Relaxed surfaces of Ca6SnAg2Sb3Cs2 (P4mm)

Miller indices refer to the conventional cell with roughly a = 5.3 Å, c = 16.6 Å. A slab's termination, or an adsorbate's site, needn't be the most stable one. Unless it was free, the lattice is the bulk crystal's, which may come from another functional.

A (001) slab (2 Ag, 6 Ca, 2 Cs, 3 Sb and 1 Sn atoms), relaxed in r2SCAN+rVV10 with the first 6 atoms held:
14
Lattice="5.3009 0 0 0 5.3009 0 0 0 30.4321" pbc="T T F"
Sb 2.65 2.65 13.301
Ag 0 0 13.46
Ca 2.65 0 15.253
Ca 0 2.65 15.253
Ag 2.65 2.65 17.142
Sn 0 0 17.161
Cs 2.65 2.65 8.215
Sb 0 0 9.778
Ca 2.65 0 11.546
Ca 0 2.65 11.546
Ca 2.65 0 18.964
Ca 0 2.65 18.964
Sb 2.65 2.65 20.702
Cs 0 0 22.246

A (101) slab (6 Ag, 18 Ca, 6 Cs, 9 Sb and 3 Sn atoms), relaxed in r2SCAN+rVV10 with the first 18 atoms held:
42
Lattice="5.3009 0 0 0 17.2465 0 0 0 31.2706" pbc="T T F"
Sn 0 8.006 12.439
Ca 2.65 9.717 12.992
Ca 0 1.844 13.234
Sb 2.65 3.518 13.775
Cs 0 12.841 14.001
Ca 0 5.376 14.375
Ag 2.65 7.173 14.955
Sb 0 16.613 15.219
Ca 0 8.903 15.514
Ca 2.65 1.029 15.756
Sb 2.65 10.557 16.049
Ag 0 2.854 16.346
Ca 2.65 4.561 16.897
Cs 2.65 14.272 17.248
Sn 0 6.377 17.484
Ca 2.65 8.088 18.036
Ca 0 0.215 18.279
Sb 2.65 1.889 18.819
Ca 0 3.352 8.388
Sb 2.65 5.017 8.656
Cs 0 14.471 9.017
Ca 0 6.857 9.356
Sb 0 0.875 10.246
Ag 2.65 8.697 10.163
Ca 0 10.545 10.428
Ca 2.65 2.518 10.691
Sb 2.65 12.164 10.908
Ag 0 4.397 11.367
Ca 2.65 6.106 11.812
Cs 2.65 15.865 12.272
Cs 0 11.238 18.98
Ca 0 3.788 19.423
Ag 2.65 5.621 20.021
Sb 0 14.982 20.298
Ca 0 7.419 20.588
Ca 2.65 16.599 20.822
Sb 2.65 9.002 21.04
Ag 0 1.263 21.205
Ca 2.65 3.056 21.951
Cs 2.65 12.624 22.191
Sn 0 4.841 22.524
Ca 2.65 6.572 22.997

A (111) slab (6 Ag, 18 Ca, 6 Cs, 9 Sb and 3 Sn atoms), relaxed in r2SCAN+rVV10 with the first 17 atoms held:
42
Lattice="7.4966 0 0 3.7483 16.8342 0 0 0 27.3426" pbc="T T F"
Ca 1.874 3.141 11.844
Ca 5.622 3.141 11.844
Sb 7.497 12.485 12.056
Cs 3.748 13.99 12.4
Ca 1.874 6.76 12.671
Ca 5.622 6.76 12.671
Cs 7.497 16.29 12.925
Sb 7.497 1.02 13.282
Ca 5.622 10.372 13.496
Ca 9.371 10.372 13.496
Sb 3.748 4.439 14.063
Ag 7.497 4.594 14.098
Ag 3.748 8.183 14.918
Sn 7.497 8.202 14.922
Ca 1.874 2.307 15.498
Ca 5.622 2.307 15.498
Sb 3.748 11.65 15.71
Cs 7.54 14.847 8.233
Ca 4.909 3.995 8.448
Sb 3.784 13.398 8.554
Cs 0.113 0.344 9.227
Ca 1.849 7.411 9.161
Ca 5.654 7.643 9.246
Sb 3.816 1.61 9.818
Ca 9.436 11.365 9.798
Ca 5.559 11.35 9.878
Sb 7.394 5.192 10.217
Ag 3.759 5.62 10.562
Ag 7.632 9.214 11.054
Sn 3.674 9.044 11.238
Cs 7.549 13.658 16.04
Ca 1.87 5.944 16.148
Ca 5.62 5.951 16.082
Ca 5.495 9.454 17.118
Ca 9.444 9.336 17.202
Sb 3.782 0.741 17.347
Sb 7.424 3.808 17.693
Cs 3.811 16.704 18.376
Ag 6.857 7.049 18.49
Sn 3.913 7.119 18.535
Ca 4.257 3.603 18.584
Ag 1.685 5.624 19.005

A (102) slab (6 Ag, 18 Ca, 6 Cs, 9 Sb and 3 Sn atoms), relaxed in r2SCAN+rVV10 with the first 22 atoms held:
42
Lattice="5.3009 0 0 0 19.5382 0 0 0 31.5365" pbc="T T F"
Ca 2.65 4.026 12.43
Ca 0 19.009 12.643
Sb 2.65 10.038 13.158
Sn 0 5.629 13.465
Sb 2.65 0.948 13.597
Sb 0 16.102 13.921
Ca 2.65 7.139 14.441
Ca 0 2.588 14.657
Ca 2.65 17.57 14.869
Cs 2.65 13.317 15.276
Ag 2.65 4.174 15.681
Ag 0 19.181 15.91
Cs 0 9.897 16.222
Ca 0 5.701 16.668
Ca 2.65 1.15 16.883
Ca 0 16.132 17.095
Sb 2.65 7.161 17.611
Sn 0 2.752 17.918
Sb 2.65 17.61 18.05
Sb 0 13.226 18.373
Ca 2.65 4.263 18.894
Ca 0 19.25 19.109
Ca 0 2.27 8.3
Sb 2.65 3.812 9.05
Sb 0 19.001 9.548
Ca 0 5.348 10.204
Ca 2.65 0.912 10.38
Cs 2.65 16.382 10.576
Ag 2.65 6.902 11.425
Ag 0 2.41 11.481
Cs 0 12.608 12.007
Ca 0 8.575 12.214
Ca 2.65 14.678 19.317
Cs 2.65 10.605 19.463
Ag 2.65 1.4 20.2
Ag 0 16.403 20.221
Cs 0 6.83 20.942
Ca 0 2.824 21.175
Ca 2.65 17.901 21.364
Sb 2.65 4.194 21.992
Sn 0 19.392 22.395
Ca 2.65 1.413 23.34

A (201) slab (8 Ag, 24 Ca, 8 Cs, 12 Sb and 4 Sn atoms), relaxed in r2SCAN+rVV10 with the first 20 atoms held:
56
Lattice="5.3009 0 0 0 33.2485 0 0 0 26.8462" pbc="T T F"
Sn 0 9.151 11.702
Ag 2.65 25.756 11.699
Ca 2.65 10.926 11.989
Ca 0 27.55 11.989
Sb 2.65 29.267 12.266
Cs 0 14.167 12.512
Cs 2.65 33.12 12.889
Sb 0 18.08 13.144
Ca 0 3.181 13.423
Ca 2.65 19.805 13.423
Sb 2.65 4.917 13.704
Ag 0 21.698 13.729
Ca 0 6.845 14.015
Ca 2.65 23.469 14.015
Ag 2.65 8.709 14.316
Sn 0 25.352 14.319
Ca 0 10.503 14.606
Ca 2.65 27.128 14.606
Sb 2.65 12.22 14.883
Cs 0 30.368 15.129
Ca 0 4.009 8.364
Sb 2.65 5.699 8.388
Ag 0 22.531 8.712
Ca 0 7.594 8.84
Ca 2.65 24.1 8.76
Sn 0 26.082 9.056
Ca 0 11.533 9.281
Ag 2.65 9.599 9.403
Ca 2.65 27.712 9.421
Sb 2.65 13.005 9.734
Cs 0 31.315 9.991
Cs 2.65 16.723 10.187
Sb 0 1.835 10.575
Ca 2.65 3.517 10.78
Ca 0 20.379 10.887
Sb 2.65 21.959 11.147
Ag 0 5.437 11.179
Ca 2.65 7.189 11.376
Ca 0 23.886 11.432
Cs 2.65 16.096 15.392
Sb 0 1.017 15.798
Ca 0 19.4 16.003
Ca 2.65 2.67 16.069
Ag 0 4.598 16.165
Sb 2.65 21.104 16.463
Ca 2.65 6.44 16.644
Ca 0 23.016 16.588
Ag 2.65 25.1 16.679
Sn 0 8.31 16.984
Ca 2.65 9.971 17.105
Ca 0 26.878 17.364
Sb 2.65 28.401 17.405
Cs 0 13.536 17.723
Cs 2.65 32.154 18.072
Sb 0 17.237 18.159
Ca 2.65 18.662 18.625

A (201) slab (8 Ag, 24 Ca, 8 Cs, 12 Sb and 4 Sn atoms), relaxed in r2SCAN+rVV10 with the first 20 atoms held:
56
Lattice="5.3009 0 0 0 33.2485 0 0 0 26.8462" pbc="T T F"
Cs 2.65 33.12 11.706
Sb 0 18.08 11.962
Ca 0 3.181 12.24
Ca 2.65 19.805 12.24
Sb 2.65 4.917 12.521
Ag 0 21.698 12.546
Ca 0 6.845 12.832
Ca 2.65 23.469 12.832
Ag 2.65 8.709 13.133
Sn 0 25.352 13.136
Ca 0 10.503 13.423
Ca 2.65 27.128 13.423
Sb 2.65 12.22 13.7
Cs 0 30.368 13.946
Cs 2.65 16.073 14.323
Sb 0 1.033 14.578
Ca 2.65 2.758 14.857
Ca 0 19.382 14.857
Sb 2.65 21.119 15.137
Ag 0 4.652 15.163
Ca 0 11.572 8.229
Sb 2.65 13.057 8.617
Cs 0 31.3 8.706
Cs 2.65 16.713 9.084
Sb 0 1.78 9.525
Ca 2.65 3.363 9.475
Ca 0 20.341 9.822
Sb 2.65 21.942 9.778
Ag 0 5.301 10.067
Ca 2.65 7.27 10.199
Ca 0 23.837 10.242
Sn 0 9.145 10.507
Ca 2.65 10.93 10.81
Ag 2.65 25.767 10.78
Ca 0 27.605 10.771
Sb 2.65 29.223 10.977
Cs 0 14.156 11.408
Ca 2.65 6.352 15.346
Ca 0 23.057 15.464
Ag 2.65 24.961 15.815
Ca 2.65 10.027 15.898
Sn 0 8.344 15.98
Ca 0 26.84 16.057
Sb 2.65 28.467 16.273
Cs 0 13.499 16.654
Cs 2.65 32.169 16.847
Sb 0 17.241 17.032
Ca 0 2.568 17.326
Ca 2.65 18.721 17.56
Ag 0 20.707 17.582
Ag 2.65 7.776 17.83
Sb 2.65 4.09 17.898
Ca 0 5.996 18.069
Ca 2.65 22.662 18.067
Sn 0 24.583 18.339
Ca 2.65 26.349 18.578

A (201) slab (8 Ag, 24 Ca, 8 Cs, 12 Sb and 4 Sn atoms), relaxed in r2SCAN+rVV10 with the first 22 atoms held:
56
Lattice="5.3009 0 0 0 33.2485 0 0 0 28.5521" pbc="T T F"
Sb 2.65 29.267 12.266
Cs 0 14.167 12.512
Cs 2.65 33.12 12.889
Sb 0 18.08 13.144
Ca 0 3.181 13.423
Ca 2.65 19.805 13.423
Sb 2.65 4.917 13.704
Ag 0 21.698 13.729
Ca 0 6.845 14.015
Ca 2.65 23.469 14.015
Ag 2.65 8.709 14.316
Sn 0 25.352 14.319
Ca 0 10.503 14.606
Ca 2.65 27.128 14.606
Sb 2.65 12.22 14.883
Cs 0 30.368 15.129
Cs 2.65 16.073 15.505
Sb 0 1.033 15.761
Ca 2.65 2.758 16.04
Ca 0 19.382 16.04
Ag 0 4.652 16.345
Sb 2.65 21.119 16.32
Ca 0 4.056 8.222
Sb 2.65 5.805 8.357
Ca 0 7.601 8.835
Ca 0 11.595 9.251
Ag 2.65 9.683 9.508
Sb 2.65 13.009 9.716
Cs 2.65 16.727 10.278
Sb 0 2.085 10.548
Ca 2.65 3.605 10.735
Ca 0 20.38 11.012
Sb 2.65 21.976 10.969
Ag 0 5.302 11.123
Ca 2.65 7.226 11.405
Ca 0 23.889 11.444
Sn 0 9.25 11.562
Ca 0 27.821 11.862
Ag 2.65 25.923 11.991
Ca 2.65 11.002 12.066
Ca 2.65 6.471 16.652
Ca 0 23.025 16.682
Ag 2.65 24.807 16.858
Sn 0 8.329 16.983
Ca 2.65 9.986 17.108
Ca 0 26.687 17.24
Sb 2.65 28.487 17.682
Cs 0 13.503 17.753
Cs 2.65 32.434 17.831
Sb 0 17.223 18.202
Ca 2.65 18.69 18.737
Ag 0 20.652 18.785
Ca 2.65 22.553 19.283
Sn 0 24.469 19.646
Ca 2.65 26.044 19.692
Cs 0 29.248 20.362

A (213) slab (10 Ag, 30 Ca, 10 Cs, 15 Sb and 5 Sn atoms), relaxed in r2SCAN+rVV10 with the first 28 atoms held:
70
Lattice="11.8532 0 0 -2.3706 17.8863 0 0 0 27.1065" pbc="T T F"
Ca 4.741 17.051 11.549
Ag 3.556 10.97 11.6
Sb 4.741 1.24 11.941
Ca 1.185 13.174 11.937
Sb -1.185 15.437 12.248
Ca 9.483 9.302 12.323
Cs 8.297 3.183 12.391
Cs 0 5.819 12.54
Ca 8.297 17.522 12.636
Sn 7.112 11.424 12.695
Sb 3.556 7.707 13.014
Ca 4.741 13.645 13.024
Ca 1.185 9.774 13.41
Ag 2.371 15.762 13.399
Ca 2.371 0.107 13.724
Ag -1.185 11.913 13.775
Sb 0 2.182 14.116
Ca 8.297 14.117 14.112
Sb 5.927 16.379 14.423
Ca 4.741 10.245 14.498
Cs 3.556 4.125 14.566
Cs 7.112 6.762 14.716
Ca 5.927 0.578 14.811
Sn 2.371 12.366 14.87
Sb 10.668 8.65 15.189
Ca 0 14.588 15.2
Ca 8.297 10.716 15.585
Ag 9.483 16.705 15.574
Cs 9.556 3.966 8.09
Ca 5.916 15.734 8.464
Sn 4.573 9.774 8.556
Ca 2.318 11.861 8.669
Sb 0.884 5.817 8.858
Ag 7.049 8.633 8.853
Ca 10.644 8.002 8.975
Ag -0.029 13.987 9.228
Ca 9.409 15.956 9.392
Sb 9.576 0.292 9.731
Cs 4.704 5.114 9.7
Ca 5.981 12.191 9.787
Sb 3.611 14.458 10.017
Ca 2.287 8.252 10.067
Cs 1.226 2.36 10.253
Sn 0.017 10.596 10.464
Ca 1.301 16.496 10.527
Sb 8.272 6.854 10.634
Ca 9.549 12.682 10.892
Ag 7.177 14.664 11.033
Ca 5.856 8.791 11.392
Ca 9.539 1.152 15.901
Ag 5.892 12.952 16.059
Sb 7.122 3.029 16.359
Ca 3.558 15.168 16.382
Ca -0.122 11.198 16.611
Sb 1.134 17.255 16.603
Cs 2.365 7.55 16.872
Ca 1.269 1.674 17.043
Sn 9.534 13.366 17.127
Cs 10.717 4.883 17.31
Sb 5.858 9.608 17.428
Ca 7.063 15.521 17.362
Ag 4.913 17.88 17.484
Ca 3.665 11.801 17.726
Ag 1.161 13.642 17.799
Ca 4.81 1.94 18.094
Sb 2.682 4.077 18.264
Sb 10.917 0.044 18.386
Ca -1.052 15.914 18.467
Ca 7.263 12.009 18.674
Cs 5.885 5.929 18.988

A (113) slab (8 Ag, 24 Ca, 8 Cs, 12 Sb and 4 Sn atoms), relaxed in r2SCAN+rVV10 with the first 22 atoms held:
56
Lattice="7.4966 0 0 3.7483 19.8945 0 0 0 28.7694" pbc="T T F"
Cs 7.497 8.307 12.155
Sn 3.748 1.997 12.375
Ag 7.497 1.981 12.364
Ca 5.622 19.258 12.843
Ca 9.371 19.258 12.843
Sb 7.497 16.588 13.285
Ag 3.748 16.719 13.375
Cs 3.748 10.253 13.489
Ca 5.622 14.078 13.837
Ca 9.371 14.078 13.837
Sb 7.497 4.914 14.374
Sb 7.497 11.577 14.395
Ca 1.874 2.421 14.938
Ca 5.622 2.421 14.938
Cs 3.748 6.188 15.247
Sn 3.748 19.773 15.467
Ag 7.497 19.757 15.456
Ca 5.622 17.14 15.935
Ca 9.371 17.14 15.935
Sb 3.748 14.47 16.377
Ag 7.497 14.601 16.467
Cs 7.497 8.135 16.581
Sb 7.497 8.894 8.367
Cs 3.748 10.362 8.539
Ca 1.762 6.469 8.732
Ca 5.734 6.469 8.732
Sn 7.497 3.854 9.323
Ag 3.748 3.93 9.626
Ca 1.857 1.369 9.737
Ca 5.64 1.369 9.737
Sb 3.748 18.791 10.205
Cs 7.497 12.174 10.315
Ag 7.497 18.798 10.437
Ca 5.52 16.348 10.769
Ca 9.473 16.348 10.769
Sb 3.748 6.921 11.119
Sb 3.748 13.759 11.234
Ca 1.833 4.532 11.895
Ca 5.664 4.532 11.895
Ca 5.638 11.955 16.89
Ca 9.355 11.955 16.89
Sb 3.748 2.733 17.525
Sb 3.748 9.53 17.59
Ca 1.974 0.168 18.016
Ca 5.523 0.168 18.016
Ag 3.748 17.579 18.287
Cs 7.497 4.298 18.432
Sn 7.497 17.542 18.641
Ca 5.615 15.007 19.062
Ca 9.378 15.007 19.062
Ag 3.748 12.497 19.314
Sb 7.497 12.524 19.377
Ca 5.708 10.027 20.03
Ca 9.286 10.027 20.03
Cs 3.748 6.123 20.151
Sb 7.497 7.626 20.372

A (212) slab (10 Ag, 30 Ca, 10 Cs, 15 Sb and 5 Sn atoms), relaxed in r2SCAN+rVV10 with the first 27 atoms held:
70
Lattice="11.8532 0 0 2.3706 17.0828 0 0 0 28.0845" pbc="T T F"
Sb 1.185 4.944 11.979
Sn 4.741 8.671 12.136
Sb 8.297 12.709 12.203
Sb 11.853 16.407 12.368
Ca 10.668 6.944 12.635
Ca 2.371 10.833 12.745
Ca 5.927 14.728 12.854
Cs 1.185 1.194 13.062
Ag 8.297 9.019 13.269
Ag 11.853 12.885 13.386
Cs 4.741 3.79 13.546
Ca 2.371 7.272 13.774
Ca 5.927 11.162 13.884
Ca 9.483 15.057 13.992
Sb 8.297 5.602 14.256
Sn 11.853 9.329 14.413
Sb 3.556 13.367 14.481
Sb 7.112 17.065 14.646
Ca 5.927 7.601 14.912
Ca 9.483 11.491 15.022
Ca 13.038 15.386 15.131
Cs 8.297 1.852 15.34
Ag 3.556 9.677 15.547
Ag 7.112 13.543 15.663
Cs 11.853 4.448 15.823
Ca 9.483 7.93 16.051
Ca 13.038 11.82 16.161
Ca 11.577 9.862 8.389
Cs 2.753 2.349 8.633
Ag 7.932 5.98 8.896
Ag 9.231 11.818 9.056
Ca 11.83 6.266 9.366
Ca 3.478 10.081 9.426
Ca 6.658 13.638 9.407
Sb 5.926 4.31 9.698
Sn 9.419 8.104 9.805
Sb 13 12.052 10.003
Sb 4.989 16.025 10.222
Ca 3.624 6.292 10.328
Ca 7.13 10.158 10.564
Ca 10.725 13.997 10.637
Ag 1.397 8.451 10.819
Cs 5.994 0.648 10.899
Cs 9.408 3.096 11.171
Ag 4.778 12.112 11.168
Ca 2.512 14.528 11.395
Ca 7.075 6.571 11.583
Ca 10.629 10.483 11.7
Ca 4.807 15.781 16.231
Sb 3.523 6.391 16.604
Sb 10.604 14.089 16.818
Sn 7.155 9.888 16.993
Ca 4.85 12.071 17.153
Sb 11.836 0.151 17.42
Ca 12.913 8.25 17.485
Ca 8.203 16.274 17.506
Ag 10.715 10.476 17.581
Cs 7.029 5.07 18.048
Cs 3.438 2.357 18.332
Ca 4.51 8.774 18.347
Ca 8.361 12.547 18.373
Sb 10.578 6.551 18.664
Ca 11.562 16.405 18.73
Ag 12.021 12.646 18.803
Sb 6.005 14.48 18.766
Sb 7.165 1.467 18.997
Sn 2.363 11.019 18.992
Ca 2.941 14.36 19.028
Ca 9.035 8.901 19.447
Cs 10.432 3.069 20.134

A (215) slab (12 Ag, 36 Ca, 12 Cs, 18 Sb and 6 Sn atoms), relaxed in r2SCAN+rVV10 with the first 30 atoms held:
84
Lattice="11.8532 0 0 0 20.2445 0 0 0 27.4493" pbc="T T F"
Ca 9.483 11.272 11.572
Ca 3.556 0.511 12.034
Sb 5.927 18.636 12.103
Ca 8.297 16.359 12.285
Ag 10.668 14.134 12.43
Cs 0 7.917 12.533
Ca 1.185 11.966 12.533
Sb 3.556 9.863 12.59
Sb 4.741 3.316 12.932
Ca 7.112 1.205 12.995
Cs 8.297 5.31 12.954
Ca 0 17.053 13.246
Ag 9.483 19.201 13.157
Sn 2.371 14.812 13.402
Ca 4.741 12.66 13.494
Ca 10.668 1.899 13.955
Sb 1.185 20.024 14.024
Ca 3.556 17.747 14.207
Ag 5.927 15.522 14.351
Cs 7.112 9.305 14.455
Sb 10.668 11.251 14.512
Ca 8.297 13.354 14.455
Ca 2.371 2.593 14.916
Sb 0 4.704 14.854
Cs 3.556 6.698 14.876
Ag 4.741 0.344 15.078
Ca 7.112 18.441 15.168
Sn 9.483 16.2 15.324
Ca 0 14.048 15.416
Ca 5.927 3.287 15.877
Ca 1.343 18.091 8.142
Sb 3.562 16.007 8.344
Ca 5.629 13.73 8.48
Cs 9.873 5.254 8.586
Ca 10.573 9.324 8.657
Sb 1.078 7.391 8.907
Ag 8.334 11.832 8.942
Sb 2.509 0.537 9.11
Cs 5.758 2.744 9.223
Ca 4.755 18.643 9.167
Ca 9.475 14.589 9.342
Sn 11.546 12.244 9.501
Ag 6.966 16.466 9.456
Ca 2.175 10.164 9.555
Sb 10.957 17.248 10.128
Ca 1.308 14.837 10.211
Ca 8.511 19.182 10.211
Cs 4.531 6.715 10.543
Sb 8.204 8.525 10.513
Ca 5.937 10.599 10.603
Ag 3.699 12.734 10.665
Sb 9.411 1.899 10.95
Cs 1.236 3.966 10.888
Ca 0.047 20.152 11.004
Ag 2.284 17.777 11.144
Sn 7.113 13.53 11.414
Ca 4.678 15.722 11.389
Sb 8.311 1.053 15.917
Ca 10.746 19.164 16.066
Sb 6.002 12.624 16.474
Ca 3.563 14.684 16.461
Ag 1.287 16.916 16.498
Cs 2.332 10.684 16.598
Ca 9.615 3.789 16.937
Cs 10.829 7.865 16.856
Sb 7.268 5.88 17.04
Ca 2.424 19.844 17.035
Ca 6.994 15.495 17.298
Sn 4.677 17.603 17.293
Sb 3.593 2.416 17.834
Ca 1.287 4.553 17.862
Ag 8.354 18.291 17.872
Ag 0.153 1.617 18.014
Ca 5.914 0.253 18.089
Cs 9.724 11.967 18.245
Sb 1.095 14.23 18.344
Ca 10.702 16.341 18.322
Sb 2.537 7.243 18.494
Ag 7.268 3.001 18.714
Ca 4.787 5.209 18.817
Cs 5.648 9.278 18.81
Sn 0.112 19.079 19.001
Ca 9.438 0.738 19.1
Ca 2.392 16.875 19.343
